Relaxed structures: Fm-3m HfN(100) on P63/mmc Sc2O2S(0001)

8 cells of HfN(100) on 7 of Sc2O2S(0001), with [01-1] along [1-100]; the film is strained by −3.3% and −4.3% in the plane and +1.3% along its normal. The learned potential PET-MAD placed the film on the substrate, for up to three pairs of terminations. DFT then relaxed up to 6 Å on each side of the interface, with the rest of the substrate held and the rest of the film rigid, and the same atoms of each slab alone.

The interface (48 Hf, 48 N, 42 O, 21 S and 42 Sc atoms), relaxed in r2SCAN+rVV10:
201
Lattice="0 6.1096 0 -12.3458 -3.0548 0 0 0 44.8" pbc="T T F"
O -8.821 -1.017 6.845
O -5.294 -1.017 6.845
O -10.585 2.037 6.845
O -7.058 2.038 6.845
O -3.53 2.038 6.845
O -0.003 2.037 6.845
O -1.766 5.092 6.845
Sc -10.586 -2.037 7.421
Sc -8.823 1.018 7.421
Sc -5.295 1.018 7.421
Sc -1.768 1.018 7.421
Sc -7.059 4.072 7.421
Sc -3.532 4.072 7.421
Sc -0.004 4.072 7.421
S -10.586 -0.001 9.205
S -7.059 -0.001 9.205
S -3.531 -0.001 9.205
S -0.004 -0.001 9.205
S -8.822 3.054 9.205
S -5.295 3.054 9.205
S -1.768 3.054 9.205
Sc -10.586 -2.038 10.993
Sc -8.822 1.016 10.993
Sc -5.295 1.016 10.993
Sc -1.767 1.016 10.993
Sc -7.058 4.071 10.993
Sc -3.531 4.071 10.993
Sc -0.003 4.071 10.993
O -8.823 -1.019 11.508
O -5.295 -1.019 11.508
O -10.586 2.036 11.508
O -7.059 2.036 11.508
O -3.531 2.036 11.508
O -0.004 2.036 11.508
O -1.768 5.091 11.508
O -10.582 -2.037 13.139
O -8.818 1.018 13.139
O -5.291 1.018 13.139
O -1.764 1.018 13.139
O -7.055 4.073 13.139
O -3.527 4.073 13.139
O 0 4.073 13.139
Sc -8.818 -1.018 13.662
Sc -5.291 -1.018 13.662
Sc -10.582 2.036 13.662
Sc -7.055 2.037 13.662
Sc -3.527 2.036 13.662
Sc 0 2.036 13.662
Sc -1.764 5.091 13.662
S -10.582 0 15.455
S -7.055 0 15.455
S -3.527 0 15.455
S 0 0 15.455
S -8.818 3.055 15.455
S -5.291 3.055 15.455
S -1.764 3.055 15.455
Sc -8.818 -1.018 17.248
Sc -5.291 -1.018 17.248
Sc -10.582 2.036 17.248
Sc -7.055 2.037 17.248
Sc -3.527 2.036 17.248
Sc 0 2.036 17.248
Sc -1.764 5.091 17.248
O -10.582 -2.037 17.771
O -8.818 1.018 17.771
O -5.291 1.018 17.771
O -1.764 1.018 17.771
O -7.055 4.073 17.771
O -3.527 4.073 17.771
O 0 4.073 17.771
O -8.813 -1.022 19.396
O -5.286 -1.022 19.396
O -10.566 2.046 19.392
O -7.057 2.039 19.398
O -3.519 2.042 19.41
O -0.012 2.04 19.398
O -1.778 5.08 19.4
Sc -10.588 -2.039 19.901
Sc -12.342 1.019 19.903
Sc -8.817 1.018 19.902
Sc -5.284 1.012 19.918
Sc -1.772 1.001 19.914
Sc -7.05 4.067 19.902
Sc -3.528 4.075 19.93
S -10.585 0.019 21.653
S -7.059 0.003 21.678
S -5.263 3.03 21.699
S -0.036 6.067 21.653
S -3.556 -0.013 21.76
S -1.712 3.04 21.803
S -8.799 3.076 21.794
Sc -10.748 -2.119 23.269
Sc -1.752 0.949 23.32
Sc -6.799 4.012 23.411
Sc -8.977 0.89 23.61
Sc -5.589 0.885 23.623
Sc -12.249 0.734 23.695
Sc -3.253 3.945 23.664
O -1.554 5.211 24.235
O -4.882 -0.962 24.276
O -10.567 2.194 24.261
O -7.29 2.186 24.253
O -4.232 2.2 24.307
O -7.62 -0.56 24.365
O -10.46 -0.471 24.371
Hf -1.376 5.367 26.313
Hf -4.474 -0.766 26.374
Hf -10.607 -0.748 26.407
Hf -7.542 -0.743 26.426
N -12.171 0.782 26.355
N -5.975 0.783 26.444
Hf -10.613 2.315 26.363
Hf -7.514 2.314 26.381
Hf -4.423 2.291 26.38
Hf -1.349 2.296 26.364
N -2.915 3.832 26.398
N -12.149 -2.287 26.469
N -9.061 0.802 26.493
N -2.902 0.759 26.468
N -9.068 3.829 26.474
N -6 3.82 26.511
N -4.444 -0.751 28.619
N -10.617 -0.745 28.633
N -7.528 -0.746 28.648
N -10.618 2.305 28.622
N -7.527 2.305 28.622
N -4.437 2.303 28.62
N -1.357 2.306 28.6
N -1.357 5.356 28.588
Hf -12.163 -2.277 28.769
Hf -12.166 0.781 28.768
Hf -9.071 0.787 28.797
Hf -5.976 0.781 28.794
Hf -2.889 0.773 28.77
Hf -9.075 3.832 28.793
Hf -5.99 3.828 28.798
Hf -2.902 3.833 28.764
Hf -4.44 -0.751 30.944
Hf -10.618 -0.748 30.943
Hf -10.618 2.305 30.942
Hf -4.439 2.305 30.945
Hf -1.356 2.306 30.931
Hf -1.357 5.358 30.936
Hf -7.527 -0.749 30.951
Hf -7.528 2.305 30.952
N -12.16 -2.277 31.102
N -12.158 0.779 31.09
N -9.075 0.777 31.105
N -5.985 0.776 31.105
N -2.9 0.778 31.101
N -9.073 3.834 31.111
N -5.981 3.833 31.108
N -2.896 3.832 31.091
Hf -12.158 -2.278 33.317
N -10.615 -0.75 33.317
N -7.528 -0.75 33.317
N -4.442 -0.75 33.317
Hf -12.158 0.777 33.317
Hf -9.071 0.777 33.317
Hf -5.985 0.777 33.317
Hf -2.898 0.777 33.317
N -10.615 2.305 33.317
N -7.528 2.305 33.317
N -4.442 2.305 33.317
N -1.355 2.305 33.317
Hf -9.071 3.832 33.317
Hf -5.985 3.832 33.317
Hf -2.898 3.832 33.317
N -1.355 5.359 33.317
N -12.155 -2.278 35.605
Hf -10.613 -0.751 35.601
Hf -7.527 -0.751 35.601
Hf -4.44 -0.751 35.601
N -12.155 0.777 35.605
N -9.068 0.777 35.605
N -5.982 0.777 35.605
N -2.895 0.777 35.605
Hf -10.613 2.304 35.601
Hf -7.527 2.304 35.601
Hf -4.44 2.304 35.601
Hf -1.354 2.304 35.601
N -9.068 3.832 35.605
N -5.982 3.832 35.605
N -2.895 3.832 35.605
Hf -1.354 5.359 35.601
Hf -12.153 -2.277 37.784
Hf -12.153 0.777 37.784
Hf -9.067 0.777 37.784
Hf -5.98 0.777 37.784
Hf -2.894 0.777 37.784
Hf -9.067 3.832 37.784
Hf -5.98 3.832 37.784
Hf -2.894 3.832 37.784
N -10.609 -0.75 38.03
N -7.522 -0.75 38.03
N -4.436 -0.75 38.03
N -10.609 2.305 38.03
N -7.522 2.305 38.03
N -4.436 2.305 38.03
N -1.349 2.305 38.03
N -1.349 5.36 38.03

The strained slab of Fm-3m HfN(100) alone (48 Hf and 48 N atoms), relaxed in r2SCAN+rVV10:
96
Lattice="0 6.1096 0 -12.3458 -3.0548 0 0 0 25.6" pbc="T T F"
N -12.157 -2.286 6.972
N -12.157 0.768 6.972
N -9.07 0.768 6.972
N -5.984 0.768 6.972
N -2.897 0.768 6.972
N -9.07 3.823 6.972
N -5.984 3.823 6.972
N -2.897 3.823 6.972
Hf -10.613 -0.759 7.175
Hf -7.527 -0.759 7.175
Hf -4.441 -0.759 7.175
Hf -10.613 2.296 7.175
Hf -7.527 2.296 7.175
Hf -4.441 2.296 7.175
Hf -1.354 2.296 7.175
Hf -1.354 5.351 7.175
N -10.614 -0.759 9.332
N -7.527 -0.759 9.332
N -4.441 -0.759 9.332
N -10.614 2.296 9.332
N -7.527 2.296 9.332
N -4.441 2.296 9.332
N -1.354 2.296 9.332
N -1.354 5.351 9.332
Hf -12.157 -2.286 9.383
Hf -12.157 0.768 9.383
Hf -9.07 0.768 9.383
Hf -5.984 0.768 9.383
Hf -2.897 0.768 9.383
Hf -9.07 3.823 9.383
Hf -5.984 3.823 9.383
Hf -2.897 3.823 9.383
Hf -10.614 -0.759 11.603
Hf -7.527 -0.759 11.603
Hf -4.441 -0.759 11.603
Hf -10.613 2.296 11.603
Hf -7.527 2.296 11.603
Hf -4.441 2.296 11.603
Hf -1.354 2.296 11.603
Hf -1.354 5.351 11.603
N -12.157 -2.286 11.688
N -12.157 0.769 11.688
N -9.07 0.768 11.688
N -5.984 0.769 11.688
N -2.897 0.769 11.688
N -9.07 3.824 11.688
N -5.984 3.823 11.688
N -2.897 3.823 11.688
Hf -12.157 -2.286 13.939
N -10.614 -0.759 13.939
N -7.527 -0.759 13.939
N -4.441 -0.759 13.939
Hf -12.157 0.769 13.939
Hf -9.07 0.769 13.939
Hf -5.984 0.769 13.939
Hf -2.897 0.769 13.939
N -10.614 2.296 13.939
N -7.527 2.296 13.939
N -4.441 2.296 13.939
N -1.354 2.296 13.939
Hf -9.07 3.823 13.939
Hf -5.984 3.824 13.939
Hf -2.897 3.823 13.939
N -1.354 5.351 13.939
N -12.154 -2.287 16.226
Hf -10.612 -0.76 16.223
Hf -7.526 -0.76 16.223
Hf -4.439 -0.76 16.223
N -12.154 0.768 16.226
N -9.067 0.768 16.226
N -5.981 0.768 16.226
N -2.894 0.768 16.226
Hf -10.612 2.295 16.223
Hf -7.526 2.295 16.223
Hf -4.439 2.295 16.223
Hf -1.353 2.295 16.223
N -9.067 3.823 16.226
N -5.981 3.823 16.226
N -2.894 3.823 16.226
Hf -1.353 5.35 16.223
Hf -12.152 -2.286 18.406
Hf -12.152 0.769 18.406
Hf -9.066 0.769 18.406
Hf -5.979 0.769 18.406
Hf -2.893 0.769 18.406
Hf -9.066 3.824 18.406
Hf -5.979 3.824 18.406
Hf -2.893 3.824 18.406
N -10.608 -0.758 18.652
N -7.521 -0.758 18.652
N -4.435 -0.758 18.652
N -10.608 2.296 18.652
N -7.521 2.296 18.652
N -4.435 2.296 18.652
N -1.348 2.296 18.652
N -1.348 5.351 18.652
